Relaxed structures from a DFT study of these cases:
- MoO2Br2 adsorbed on a full inhibitor layer of (dimethylamino)trimethylsilane (bound by SiMe3(NMe2) → SiC5H14N* + ½ H2; 2.0 per nm²) on bare Mo(110)
- the reaction MoO2Br2 → MoO2Br* + Br* at a full inhibitor layer of (dimethylamino)trimethylsilane (bound by SiMe3(NMe2) → SiC5H14N* + ½ H2; 2.0 per nm²) on bare Mo(110)
- MoO2Br2 adsorbed on a full inhibitor layer of (dimethylamino)trimethylsilane (bound by SiMe3(NMe2) → SiC5H14N* + ½ H2; 2.0 per nm²), less one molecule per cell, on bare Mo(110)
- the reaction MoO2Br2 → MoO2Br* + Br* at a full inhibitor layer of (dimethylamino)trimethylsilane (bound by SiMe3(NMe2) → SiC5H14N* + ½ H2; 2.0 per nm²), less one molecule per cell, on bare Mo(110)

They can include metastable forms and reference structures, such as a clean host or a free molecule. Learned potentials proposed many of the starting structures, and made any amorphous part.

A slab (Br2C15H42Mo89N3O2Si3), relaxed in r2SCAN+rVV10 with the first 44 atoms held:
156
Lattice="12.9631 0 0 -6.1003 11.8623 0 0 0 25" pbc="T T F"
Mo 6.482 0 6
Mo 9.15 0.539 6
Mo 11.819 1.078 6
Mo 1.525 1.618 6
Mo 4.194 2.157 6
Mo 6.863 2.696 6
Mo 9.532 3.235 6
Mo -0.762 3.774 6
Mo 1.906 4.314 6
Mo 4.575 4.853 6
Mo 7.244 5.392 6
Mo -3.05 5.931 6
Mo -0.381 6.47 6
Mo 2.288 7.01 6
Mo 4.957 7.549 6
Mo 7.625 8.088 6
Mo -2.669 8.627 6
Mo 0 9.166 6
Mo 2.669 9.706 6
Mo 5.338 10.245 6
Mo -4.957 10.784 6
Mo -2.288 11.323 6
Mo 0 0 8.223
Mo 2.669 0.539 8.223
Mo 5.338 1.078 8.223
Mo 8.007 1.618 8.223
Mo 10.676 2.157 8.223
Mo 0.381 2.696 8.223
Mo 3.05 3.235 8.223
Mo 5.719 3.774 8.223
Mo 8.388 4.314 8.223
Mo -1.906 4.853 8.223
Mo 0.763 5.392 8.223
Mo 3.431 5.931 8.223
Mo 6.1 6.47 8.223
Mo 8.769 7.01 8.223
Mo -1.525 7.549 8.223
Mo 1.144 8.088 8.223
Mo 3.813 8.627 8.223
Mo 6.482 9.166 8.223
Mo -3.813 9.706 8.223
Mo -1.144 10.245 8.223
Mo 1.525 10.784 8.223
Mo 4.194 11.323 8.223
Mo 6.484 0.016 10.425
Mo -0.734 3.79 10.446
Mo 4.564 4.839 10.448
Mo 7.232 5.37 10.44
Mo -0.388 6.469 10.441
Mo 4.958 7.543 10.431
Mo -4.977 10.82 10.426
Mo 9.144 0.539 10.464
Mo 11.824 1.089 10.455
Mo 1.534 1.635 10.476
Mo 4.195 2.134 10.463
Mo 6.874 2.717 10.477
Mo 9.546 3.262 10.474
Mo 1.9 4.294 10.462
Mo 9.907 5.927 10.505
Mo 2.289 7.019 10.469
Mo 7.624 8.082 10.452
Mo -2.635 8.623 10.46
Mo 0.016 9.166 10.457
Mo 2.679 9.724 10.462
Mo 5.329 10.229 10.464
Mo -2.308 11.32 10.486
Mo 8.008 1.657 12.543
Mo 10.707 2.161 12.538
Mo 6.108 6.43 12.53
Mo 1.184 8.059 12.545
Mo 0.014 0 12.572
Mo 5.375 1.093 12.632
Mo 3.016 3.279 12.592
Mo 5.674 3.796 12.58
Mo -1.908 4.889 12.64
Mo 0.767 5.394 12.6
Mo 3.465 5.972 12.561
Mo 8.666 6.936 12.612
Mo 6.42 9.174 12.594
Mo -3.911 9.664 12.624
Mo -0.957 10.303 12.586
Mo 4.164 11.415 12.631
Mo 2.686 0.403 12.731
Mo 0.39 2.687 12.672
Mo 3.848 8.574 12.692
Mo 1.635 10.764 12.67
Mo -1.571 7.64 12.751
Mo 8.451 4.373 12.93
O -3.269 8.083 13.952
O -1.1 9.178 14.254
C 1.405 3.788 14.384
H 1.297 4.92 14.534
H 2.521 3.639 14.575
Mo -2.771 10.133 14.633
C 2.784 11.096 14.624
H 7.314 1.697 14.744
C 10.094 4.863 14.685
H 3.799 11.585 14.738
H -2.352 5.83 14.839
H 6.238 8.502 14.789
H 5.545 3.306 14.861
Br 4.104 0.766 15.048
H 10.788 4.066 14.994
N 4.124 8.548 15.061
H 2.142 11.846 15.096
H 8.997 2.14 15.235
N 7.606 3.735 15.156
H 4.803 6.563 15.189
H 1.014 7.993 15.235
H 5.565 10.117 15.195
H 3.044 6.745 15.325
C 7.938 2.333 15.412
H 5.926 4.981 15.369
H 7.487 6.92 15.442
C 5.474 9.048 15.388
H 11.65 2.012 15.457
C 6.202 3.939 15.495
C 4.005 7.184 15.608
Si 2.865 9.644 15.761
H -0.009 0.9 15.86
Si 8.766 4.854 15.952
C 1.31 8.664 16.05
C -0.48 1.845 16.147
Si 0.742 3.259 16.1
H -0.7 5.335 16.166
H 0.467 9.341 16.202
C 7.945 6.473 16.326
H 7.681 2.027 16.437
H 5.743 8.854 16.432
H 5.993 3.628 16.528
H 3.275 4.43 16.472
Br -4.321 10.235 16.614
H 4.096 7.178 16.705
H 8.686 7.191 16.688
C -0.003 4.822 16.829
H 1.424 8.055 16.952
N 2.095 2.791 17.067
H 0.803 5.528 17.052
H 7.187 6.358 17.107
H -0.887 1.737 17.158
C 3.162 3.734 17.308
H 4.113 3.199 17.425
H 4.338 10.85 17.398
H 9.892 3.194 17.46
C 3.462 10.2 17.454
C 9.307 4.108 17.581
H -0.517 4.603 17.769
H 1.273 1.035 17.879
H 2.661 10.766 17.939
H 2.999 1.221 18.125
C 2.048 1.767 18.091
H 9.928 4.831 18.114
H 3.703 9.362 18.114
H 8.448 3.883 18.222
H 3.008 4.329 18.224
H 1.87 2.191 19.092

A slab (Br2C15H42Mo89N3O2Si3), relaxed in r2SCAN+rVV10 with the first 44 atoms held:
156
Lattice="12.9631 0 0 -6.1003 11.8623 0 0 0 25" pbc="T T F"
Mo 6.482 0 6
Mo 9.15 0.539 6
Mo 11.819 1.078 6
Mo 1.525 1.618 6
Mo 4.194 2.157 6
Mo 6.863 2.696 6
Mo 9.532 3.235 6
Mo -0.762 3.774 6
Mo 1.906 4.314 6
Mo 4.575 4.853 6
Mo 7.244 5.392 6
Mo -3.05 5.931 6
Mo -0.381 6.47 6
Mo 2.288 7.01 6
Mo 4.957 7.549 6
Mo 7.625 8.088 6
Mo -2.669 8.627 6
Mo 0 9.166 6
Mo 2.669 9.706 6
Mo 5.338 10.245 6
Mo -4.957 10.784 6
Mo -2.288 11.323 6
Mo 0 0 8.223
Mo 2.669 0.539 8.223
Mo 5.338 1.078 8.223
Mo 8.007 1.618 8.223
Mo 10.676 2.157 8.223
Mo 0.381 2.696 8.223
Mo 3.05 3.235 8.223
Mo 5.719 3.774 8.223
Mo 8.388 4.314 8.223
Mo -1.906 4.853 8.223
Mo 0.763 5.392 8.223
Mo 3.431 5.931 8.223
Mo 6.1 6.47 8.223
Mo 8.769 7.01 8.223
Mo -1.525 7.549 8.223
Mo 1.144 8.088 8.223
Mo 3.813 8.627 8.223
Mo 6.482 9.166 8.223
Mo -3.813 9.706 8.223
Mo -1.144 10.245 8.223
Mo 1.525 10.784 8.223
Mo 4.194 11.323 8.223
Mo 6.489 0.008 10.421
Mo 11.831 1.078 10.439
Mo 4.568 4.84 10.445
Mo 7.23 5.377 10.436
Mo -0.378 6.482 10.424
Mo 4.959 7.54 10.44
Mo -4.98 10.82 10.424
Mo 9.163 0.548 10.462
Mo 1.53 1.64 10.479
Mo 4.195 2.13 10.453
Mo 6.878 2.705 10.473
Mo 9.538 3.256 10.466
Mo -0.76 3.791 10.484
Mo 1.9 4.3 10.457
Mo 9.899 5.925 10.501
Mo 2.294 7.026 10.472
Mo 7.621 8.08 10.455
Mo -2.64 8.621 10.46
Mo 0.012 9.169 10.457
Mo 2.682 9.725 10.461
Mo 5.332 10.223 10.465
Mo -2.313 11.323 10.491
Mo 7.965 1.605 12.541
Mo 5.674 3.768 12.547
Mo 1.187 8.076 12.538
Mo 0 0.02 12.569
Mo 10.668 2.222 12.623
Mo 3.031 3.287 12.586
Mo -1.848 4.931 12.593
Mo 0.776 5.406 12.619
Mo 3.475 5.992 12.56
Mo 6.113 6.428 12.564
Mo 8.687 6.928 12.617
Mo 6.404 9.168 12.585
Mo -3.92 9.661 12.631
Mo -0.964 10.296 12.583
Mo 4.174 11.439 12.595
Mo 2.685 0.398 12.715
Mo 5.371 1.091 12.651
Mo 0.41 2.691 12.661
Mo 3.811 8.604 12.743
Mo 1.627 10.781 12.668
Mo -1.578 7.61 12.768
Mo 8.41 4.366 12.894
O -3.286 8.09 13.964
O -1.101 9.152 14.246
C 1.472 3.783 14.372
C 10.215 3.823 14.378
H 2.604 3.685 14.534
H 1.326 4.907 14.549
C 2.771 11.434 14.543
H 10.582 2.769 14.61
H -1.832 4.454 14.608
Mo -2.759 10.112 14.636
H 3.84 11.823 14.611
H 5.878 5.665 14.947
H 6.04 8.394 14.938
H 8.324 0.429 14.975
Br 4.088 0.746 15.041
H 5.646 3.321 15.102
N 3.954 8.773 15.126
N 7.487 4.358 15.241
H 5.619 10.108 15.195
H 4.28 6.7 15.344
H 7.052 2.283 15.355
H 7.41 6.476 15.38
H 2.593 7.191 15.506
H 0.751 8.65 15.496
C 5.362 9.083 15.474
H 12.054 1.648 15.629
C 6.612 3.242 15.626
C 6.785 5.605 15.572
C 3.618 7.471 15.745
Si 2.831 10.054 15.786
H 0.588 0.751 15.855
Si 9.162 4.254 15.856
H -3.248 6.687 15.884
Si 0.965 3.192 16.123
H -0.639 5.127 16.109
C 0.005 1.6 16.224
C 1.203 9.291 16.254
H 0.483 10.096 16.434
H 3.141 4.876 16.479
H 5.558 8.956 16.544
H 6.459 5.618 16.623
C 9.615 5.886 16.621
H 9.081 1.895 16.676
H 6.404 3.253 16.705
Br -4.243 10.081 16.673
C 0.01 4.641 16.838
H 3.743 7.506 16.838
N 2.414 2.988 17.044
C 9.283 2.876 17.113
H 0.718 5.405 17.176
H -2.403 5.802 17.158
H 1.303 8.721 17.182
H 4.516 11.257 17.215
H -0.271 1.39 17.263
H 4.316 3.84 17.291
C 3.261 4.136 17.276
H 8.857 6.196 17.346
C 3.592 10.698 17.379
H 10.304 2.85 17.505
H 2.073 1.036 17.747
H -0.588 4.347 17.704
H 2.876 11.373 17.856
H 3.702 1.642 18.007
C 2.642 1.928 18.003
H 8.606 3.02 17.959
H 3.803 9.898 18.095
H 3.048 4.637 18.235
H 2.38 2.229 19.03

A slab (C15H42Mo88N3Si3), relaxed in r2SCAN+rVV10 with the first 44 atoms held:
151
Lattice="12.9631 0 0 -6.1003 11.8623 0 0 0 25" pbc="T T F"
Mo 6.482 0 6
Mo 9.15 0.539 6
Mo 11.819 1.078 6
Mo 1.525 1.618 6
Mo 4.194 2.157 6
Mo 6.863 2.696 6
Mo 9.532 3.235 6
Mo -0.762 3.774 6
Mo 1.906 4.314 6
Mo 4.575 4.853 6
Mo 7.244 5.392 6
Mo -3.05 5.931 6
Mo -0.381 6.47 6
Mo 2.288 7.01 6
Mo 4.957 7.549 6
Mo 7.625 8.088 6
Mo -2.669 8.627 6
Mo 0 9.166 6
Mo 2.669 9.706 6
Mo 5.338 10.245 6
Mo -4.957 10.784 6
Mo -2.288 11.323 6
Mo 0 0 8.223
Mo 2.669 0.539 8.223
Mo 5.338 1.078 8.223
Mo 8.007 1.618 8.223
Mo 10.676 2.157 8.223
Mo 0.381 2.696 8.223
Mo 3.05 3.235 8.223
Mo 5.719 3.774 8.223
Mo 8.388 4.314 8.223
Mo -1.906 4.853 8.223
Mo 0.763 5.392 8.223
Mo 3.431 5.931 8.223
Mo 6.1 6.47 8.223
Mo 8.769 7.01 8.223
Mo -1.525 7.549 8.223
Mo 1.144 8.088 8.223
Mo 3.813 8.627 8.223
Mo 6.482 9.166 8.223
Mo -3.813 9.706 8.223
Mo -1.144 10.245 8.223
Mo 1.525 10.784 8.223
Mo 4.194 11.323 8.223
Mo 11.819 1.064 10.436
Mo 4.206 2.145 10.43
Mo -0.38 6.487 10.422
Mo 0.37 11.851 10.443
Mo 9.144 0.536 10.471
Mo 1.528 1.624 10.466
Mo 6.885 2.715 10.485
Mo 9.536 3.248 10.466
Mo -0.76 3.778 10.47
Mo 1.899 4.308 10.451
Mo 4.575 4.839 10.463
Mo 7.242 5.394 10.467
Mo 9.892 5.915 10.481
Mo 2.297 7.021 10.468
Mo 4.965 7.547 10.451
Mo 7.631 8.096 10.47
Mo -2.667 8.63 10.453
Mo 0.005 9.177 10.455
Mo 2.672 9.713 10.472
Mo 5.329 10.225 10.471
Mo -4.966 10.784 10.454
Mo -2.3 11.315 10.464
Mo 12.942 0.015 12.592
Mo 2.658 0.507 12.575
Mo 5.309 1.057 12.577
Mo 7.969 1.595 12.551
Mo 10.653 2.206 12.627
Mo 0.395 2.679 12.633
Mo 3.026 3.261 12.624
Mo 5.672 3.751 12.553
Mo -1.864 4.915 12.576
Mo 0.793 5.375 12.634
Mo 3.48 5.981 12.558
Mo 6.143 6.456 12.577
Mo 8.786 7.024 12.593
Mo -1.51 7.561 12.592
Mo 1.141 8.081 12.571
Mo 6.494 9.177 12.583
Mo -3.81 9.708 12.617
Mo -1.139 10.243 12.589
Mo 4.168 11.399 12.607
Mo 3.799 8.604 12.741
Mo 1.542 10.762 12.676
Mo 8.403 4.333 12.877
C 1.393 3.707 14.378
C 10.256 3.826 14.379
H 2.532 3.728 14.53
C 2.693 11.364 14.536
H 10.636 2.778 14.618
H -1.801 4.474 14.606
H 1.125 4.794 14.615
H 3.806 11.599 14.63
H 8.358 0.401 15.004
H 5.773 5.456 15.041
H 5.764 3.067 15.092
H 5.861 8.325 15.172
N 3.775 8.683 15.166
N 7.495 4.28 15.251
H 0.56 8.476 15.275
H 0.491 0.511 15.43
H 7.251 2.18 15.413
H 7.259 6.381 15.352
H 4.134 6.612 15.363
H 2.426 7.059 15.4
H 5.417 10.026 15.358
H 3.968 1.519 15.646
C 6.714 3.099 15.647
C 6.716 5.472 15.61
C 5.141 9.008 15.641
H -3.411 6.737 15.718
C 3.422 7.359 15.727
Si 2.585 9.941 15.731
H 11.99 1.423 15.768
Si 9.184 4.277 15.828
C 0.914 9.168 16.044
C 0.061 1.275 16.086
Si 1.024 2.876 16.067
H 0.166 9.965 16.101
H 2.661 0.524 16.292
H 3.976 4.047 16.356
C 3.314 1.368 16.521
C 9.615 5.965 16.49
H -0.861 4.348 16.62
H 6.478 3.119 16.721
H 6.464 5.485 16.682
H 5.219 8.902 16.731
H 9.208 1.974 16.797
H 3.463 7.37 16.827
N 2.536 2.549 16.856
H -2.322 5.968 16.865
H 0.923 8.644 17.006
H 0.06 0.887 17.11
C 0.107 4.152 17.081
H 0.632 5.109 17.125
C 9.37 2.988 17.173
C 3.38 3.674 17.206
H 8.959 6.247 17.318
H 3.95 1.083 17.37
C 3.155 10.55 17.42
H 4.082 11.126 17.372
H 10.387 3.028 17.572
H 2.78 4.505 17.583
H 2.381 11.208 17.826
H 8.683 3.153 18.007
H 4.081 3.386 17.997
H -0.067 3.804 18.102
H 3.293 9.739 18.14

A slab (Br2C15H42Mo89N3O2Si3), relaxed in r2SCAN+rVV10 with the first 44 atoms held:
156
Lattice="12.9631 0 0 -6.1003 11.8623 0 0 0 25" pbc="T T F"
Mo 6.482 0 6
Mo 9.15 0.539 6
Mo 11.819 1.078 6
Mo 1.525 1.618 6
Mo 4.194 2.157 6
Mo 6.863 2.696 6
Mo 9.532 3.235 6
Mo -0.762 3.774 6
Mo 1.906 4.314 6
Mo 4.575 4.853 6
Mo 7.244 5.392 6
Mo -3.05 5.931 6
Mo -0.381 6.47 6
Mo 2.288 7.01 6
Mo 4.957 7.549 6
Mo 7.625 8.088 6
Mo -2.669 8.627 6
Mo 0 9.166 6
Mo 2.669 9.706 6
Mo 5.338 10.245 6
Mo -4.957 10.784 6
Mo -2.288 11.323 6
Mo 0 0 8.223
Mo 2.669 0.539 8.223
Mo 5.338 1.078 8.223
Mo 8.007 1.618 8.223
Mo 10.676 2.157 8.223
Mo 0.381 2.696 8.223
Mo 3.05 3.235 8.223
Mo 5.719 3.774 8.223
Mo 8.388 4.314 8.223
Mo -1.906 4.853 8.223
Mo 0.763 5.392 8.223
Mo 3.431 5.931 8.223
Mo 6.1 6.47 8.223
Mo 8.769 7.01 8.223
Mo -1.525 7.549 8.223
Mo 1.144 8.088 8.223
Mo 3.813 8.627 8.223
Mo 6.482 9.166 8.223
Mo -3.813 9.706 8.223
Mo -1.144 10.245 8.223
Mo 1.525 10.784 8.223
Mo 4.194 11.323 8.223
Mo 4.204 2.151 10.44
Mo -0.749 3.763 10.436
Mo 4.576 4.842 10.447
Mo -0.366 6.454 10.413
Mo -2.667 8.634 10.445
Mo -4.991 10.808 10.432
Mo -2.291 11.341 10.44
Mo 9.131 0.532 10.459
Mo 11.812 1.079 10.452
Mo 1.526 1.632 10.452
Mo 6.875 2.715 10.468
Mo 9.54 3.248 10.465
Mo 1.904 4.303 10.456
Mo 7.265 5.4 10.5
Mo 9.897 5.912 10.468
Mo 2.31 7.021 10.46
Mo 4.968 7.557 10.463
Mo 7.624 8.112 10.476
Mo 0.014 9.162 10.476
Mo 2.673 9.71 10.491
Mo 5.318 10.222 10.467
Mo 0.362 11.85 10.452
Mo 0.017 0.008 12.543
Mo 8.022 1.634 12.545
Mo 6.054 6.405 12.539
Mo 2.674 0.531 12.626
Mo 5.373 1.106 12.573
Mo 10.696 2.165 12.559
Mo 2.996 3.285 12.581
Mo 5.651 3.785 12.611
Mo -1.97 4.846 12.618
Mo 0.779 5.378 12.579
Mo 3.435 5.989 12.58
Mo -1.494 7.5 12.556
Mo -3.793 9.776 12.557
Mo 4.207 11.368 12.628
Mo 0.366 2.701 12.656
Mo 1.134 8.115 12.672
Mo 3.821 8.576 12.724
Mo 6.548 9.112 12.697
Mo -1.088 10.291 12.709
Mo 1.661 10.786 12.683
Mo 8.796 6.963 12.784
Mo 8.346 4.31 12.858
O 8.2 8.647 14.005
O -0.495 8.68 13.958
C 1.37 3.759 14.361
Mo -2.618 8.696 14.372
C 9.576 5.357 14.472
H 2.482 3.635 14.583
H 1.206 4.875 14.553
H 9.591 6.494 14.635
C 2.808 11.088 14.623
H -2.294 5.126 14.678
H 3.882 11.457 14.7
Br 4.389 0.153 14.822
H 7.305 1.552 14.769
H 5.482 3.012 14.781
H 6.092 8.242 14.955
H 8.389 0.042 15.126
N 4.003 8.491 15.138
N 7.486 3.6 15.155
H 4.48 6.439 15.178
H 12.286 0.995 15.345
H 8.952 2.088 15.283
H 5.706 4.734 15.25
H 5.578 9.916 15.257
C 7.882 2.226 15.439
H 11.303 2.456 15.366
C 6.055 3.719 15.426
H 2.754 6.798 15.388
C 5.381 8.87 15.507
C 3.763 7.127 15.645
H 6.876 6.62 15.682
H 0.898 8.078 15.665
Si 2.844 9.693 15.842
C -0.848 1.93 15.882
Si 8.543 4.834 15.913
Si 0.666 3.029 15.984
C 1.265 8.849 16.34
H 0.457 9.58 16.426
H 7.623 1.918 16.464
H 5.803 3.423 16.453
H -0.506 5.18 16.46
C 7.462 6.215 16.507
H 5.58 8.713 16.574
N 1.9 2.093 16.739
H 3.895 7.074 16.736
H 0.93 0.227 16.752
H 3.23 3.721 16.794
H 11.783 1.694 16.9
H 8.08 7.027 16.899
Br -2.579 8.635 16.921
C 0.205 4.542 16.996
H 3.967 2.141 17.098
H 10.146 3.314 17.116
H 2.634 0.172 17.171
H 1.084 5.158 17.209
C 1.717 0.76 17.283
C 3.072 2.75 17.275
H 6.777 5.884 17.292
H 1.405 8.402 17.329
H 4.461 10.965 17.303
C 9.463 4.124 17.367
C 3.569 10.353 17.448
H 10.05 4.93 17.818
H 2.81 10.981 17.925
H -0.246 4.264 17.952
H 8.765 3.761 18.127
H 3.812 9.558 18.159
H 1.464 0.776 18.355
H 2.997 2.924 18.36

A slab (Br2C10H28Mo89N2O2Si2), relaxed in r2SCAN+rVV10 with the first 44 atoms held:
135
Lattice="12.9631 0 0 -6.1003 11.8623 0 0 0 25" pbc="T T F"
Mo 6.482 0 6
Mo 9.15 0.539 6
Mo 11.819 1.078 6
Mo 1.525 1.618 6
Mo 4.194 2.157 6
Mo 6.863 2.696 6
Mo 9.532 3.235 6
Mo -0.762 3.774 6
Mo 1.906 4.314 6
Mo 4.575 4.853 6
Mo 7.244 5.392 6
Mo -3.05 5.931 6
Mo -0.381 6.47 6
Mo 2.288 7.01 6
Mo 4.957 7.549 6
Mo 7.625 8.088 6
Mo -2.669 8.627 6
Mo 0 9.166 6
Mo 2.669 9.706 6
Mo 5.338 10.245 6
Mo -4.957 10.784 6
Mo -2.288 11.323 6
Mo 0 0 8.223
Mo 2.669 0.539 8.223
Mo 5.338 1.078 8.223
Mo 8.007 1.618 8.223
Mo 10.676 2.157 8.223
Mo 0.381 2.696 8.223
Mo 3.05 3.235 8.223
Mo 5.719 3.774 8.223
Mo 8.388 4.314 8.223
Mo -1.906 4.853 8.223
Mo 0.763 5.392 8.223
Mo 3.431 5.931 8.223
Mo 6.1 6.47 8.223
Mo 8.769 7.01 8.223
Mo -1.525 7.549 8.223
Mo 1.144 8.088 8.223
Mo 3.813 8.627 8.223
Mo 6.482 9.166 8.223
Mo -3.813 9.706 8.223
Mo -1.144 10.245 8.223
Mo 1.525 10.784 8.223
Mo 4.194 11.323 8.223
Mo -0.76 3.768 10.433
Mo -0.4 6.451 10.446
Mo 2.326 6.986 10.439
Mo 4.965 7.521 10.435
Mo 7.613 8.109 10.417
Mo -0.034 9.212 10.402
Mo 6.474 0.014 10.461
Mo 9.132 0.513 10.49
Mo 11.818 1.092 10.451
Mo 1.526 1.628 10.481
Mo 4.189 2.147 10.471
Mo 6.881 2.708 10.468
Mo 9.538 3.232 10.461
Mo 1.901 4.313 10.492
Mo 4.57 4.824 10.464
Mo 7.247 5.395 10.478
Mo 9.889 5.917 10.459
Mo -2.678 8.622 10.469
Mo 2.66 9.708 10.475
Mo 5.327 10.251 10.467
Mo -4.942 10.809 10.461
Mo -2.293 11.332 10.462
Mo 6.141 6.484 12.537
Mo 1.051 8.066 12.474
Mo 6.568 9.161 12.55
Mo 12.938 0.016 12.598
Mo 5.355 1.085 12.576
Mo 8.005 1.625 12.579
Mo 10.671 2.167 12.585
Mo 5.673 3.788 12.581
Mo -1.946 4.844 12.585
Mo 8.808 6.962 12.618
Mo -1.585 7.561 12.614
Mo -3.827 9.707 12.605
Mo -1.112 10.185 12.571
Mo 4.24 11.354 12.644
Mo 2.702 0.498 12.669
Mo 0.404 2.669 12.658
Mo 3.013 3.306 12.655
Mo 0.709 5.421 12.668
Mo 3.407 5.971 12.702
Mo 3.967 8.636 12.69
Mo 8.325 4.25 12.769
Mo 1.538 10.799 12.774
O 3.201 10.123 13.996
C -2.679 6.386 14.35
O 3.755 7.227 14.268
H -2.06 5.431 14.536
Mo 2.109 8.366 14.493
C 1.523 2.986 14.584
H 2.573 3.383 14.735
H -2.023 7.134 14.857
H 6.501 11.658 14.921
H 4.921 0.495 14.969
N 2.8 0.418 15.058
H 0.95 3.787 15.065
N 8.323 4.323 15.156
Br 0.34 10.212 15.206
H -2.577 10.298 15.218
H -4.353 10.446 15.16
H 6.265 4.868 15.276
H 6.768 7.193 15.257
H 4.143 2.035 15.38
H 8.787 2.268 15.36
H 6.601 3.13 15.394
H 10.192 3.337 15.417
C 4.095 0.957 15.529
Br 0.911 6.29 15.491
Si 8.966 5.963 15.624
C -3.432 10.894 15.552
Si 1.461 1.479 15.651
C 9.151 3.232 15.731
C 6.951 4.125 15.687
C -0.116 0.479 15.754
H 11.992 1.152 15.856
C 7.575 7.156 15.991
H 7.998 8.164 16.037
H 4.257 0.727 16.59
H 6.785 11.706 16.646
H -3.464 10.859 16.652
H 9.096 3.233 16.826
H 6.938 4.191 16.785
H 7.15 6.925 16.973
H -2.186 5.183 17.181
C 9.875 5.793 17.258
C 1.828 1.954 17.432
H 2.683 2.626 17.519
H -2.776 6.791 17.578
H 0.96 2.486 17.834
H 9.244 5.381 18.05
H 2.002 1.088 18.077

A slab (Br2C10H28Mo89N2O2Si2), relaxed in r2SCAN+rVV10 with the first 44 atoms held:
135
Lattice="12.9631 0 0 -6.1003 11.8623 0 0 0 25" pbc="T T F"
Mo 6.482 0 6
Mo 9.15 0.539 6
Mo 11.819 1.078 6
Mo 1.525 1.618 6
Mo 4.194 2.157 6
Mo 6.863 2.696 6
Mo 9.532 3.235 6
Mo -0.762 3.774 6
Mo 1.906 4.314 6
Mo 4.575 4.853 6
Mo 7.244 5.392 6
Mo -3.05 5.931 6
Mo -0.381 6.47 6
Mo 2.288 7.01 6
Mo 4.957 7.549 6
Mo 7.625 8.088 6
Mo -2.669 8.627 6
Mo 0 9.166 6
Mo 2.669 9.706 6
Mo 5.338 10.245 6
Mo -4.957 10.784 6
Mo -2.288 11.323 6
Mo 0 0 8.223
Mo 2.669 0.539 8.223
Mo 5.338 1.078 8.223
Mo 8.007 1.618 8.223
Mo 10.676 2.157 8.223
Mo 0.381 2.696 8.223
Mo 3.05 3.235 8.223
Mo 5.719 3.774 8.223
Mo 8.388 4.314 8.223
Mo -1.906 4.853 8.223
Mo 0.763 5.392 8.223
Mo 3.431 5.931 8.223
Mo 6.1 6.47 8.223
Mo 8.769 7.01 8.223
Mo -1.525 7.549 8.223
Mo 1.144 8.088 8.223
Mo 3.813 8.627 8.223
Mo 6.482 9.166 8.223
Mo -3.813 9.706 8.223
Mo -1.144 10.245 8.223
Mo 1.525 10.784 8.223
Mo 4.194 11.323 8.223
Mo -0.753 3.769 10.438
Mo 4.581 4.825 10.435
Mo 2.291 7 10.449
Mo 4.973 7.506 10.416
Mo 7.618 8.118 10.411
Mo 2.633 9.729 10.44
Mo 6.472 0.01 10.454
Mo 9.147 0.54 10.473
Mo 11.81 1.089 10.468
Mo 1.534 1.629 10.473
Mo 4.193 2.134 10.466
Mo 6.889 2.702 10.468
Mo 9.541 3.233 10.46
Mo 1.926 4.335 10.494
Mo 7.259 5.392 10.47
Mo 9.893 5.919 10.466
Mo -0.387 6.467 10.477
Mo -2.679 8.612 10.475
Mo -0.012 9.174 10.453
Mo 5.347 10.271 10.458
Mo -4.944 10.794 10.48
Mo -2.28 11.32 10.457
Mo 3.829 8.635 12.409
Mo 6.135 6.472 12.517
Mo 0.047 0.099 12.577
Mo 5.332 1.092 12.58
Mo 8.045 1.597 12.563
Mo 10.69 2.161 12.583
Mo 3.055 3.328 12.609
Mo 5.684 3.782 12.574
Mo -1.966 4.837 12.584
Mo 0.756 5.417 12.58
Mo 8.784 6.986 12.614
Mo -1.589 7.589 12.635
Mo -3.85 9.718 12.584
Mo -1.132 10.229 12.55
Mo 2.684 0.522 12.72
Mo 0.414 2.691 12.678
Mo 1.127 8.085 12.68
Mo 6.493 9.168 12.666
Mo 1.502 10.75 12.693
Mo 4.267 11.321 12.719
Mo 8.32 4.255 12.753
Mo 3.516 5.99 12.946
O 4.83 9.606 13.935
C -2.76 6.392 14.351
C 1.559 3.267 14.534
H -2.118 5.457 14.539
H 2.655 3.576 14.627
Mo 2.876 8.462 14.576
O 3.626 6.651 14.716
H -2.154 7.169 14.866
H 4.92 0.434 15.026
H 1.083 4.129 15.031
N 2.809 0.627 15.1
N 8.291 4.289 15.144
H 12.612 0.147 15.165
H 4.33 2.109 15.223
H 6.605 7.044 15.246
Br 0.608 7.271 15.184
H 8.84 2.253 15.332
H 6.21 4.746 15.252
Br 2.218 10.927 15.293
H 6.625 3.024 15.387
H 10.197 3.379 15.409
H -2.688 10.482 15.358
H -4.445 10.726 15.357
C 4.159 1.071 15.514
Si 8.873 5.949 15.608
Si 1.533 1.793 15.68
C 9.16 3.229 15.714
C 6.928 4.037 15.671
C -3.495 11.145 15.69
C -0.069 0.863 15.946
C 7.439 7.1 15.948
H 7.804 8.131 15.916
H 12.07 1.58 16.011
H 4.298 0.969 16.598
H 9.096 3.215 16.809
H 6.908 4.111 16.768
H -3.478 11.19 16.789
H -0.023 0.316 16.893
H 7.055 6.906 16.956
H -2.279 5.236 17.201
C 9.762 5.818 17.258
C 2.039 2.38 17.393
H 2.919 3.025 17.372
H -2.929 6.829 17.579
H 1.217 2.97 17.811
H 9.131 5.389 18.041
H 2.23 1.557 18.087
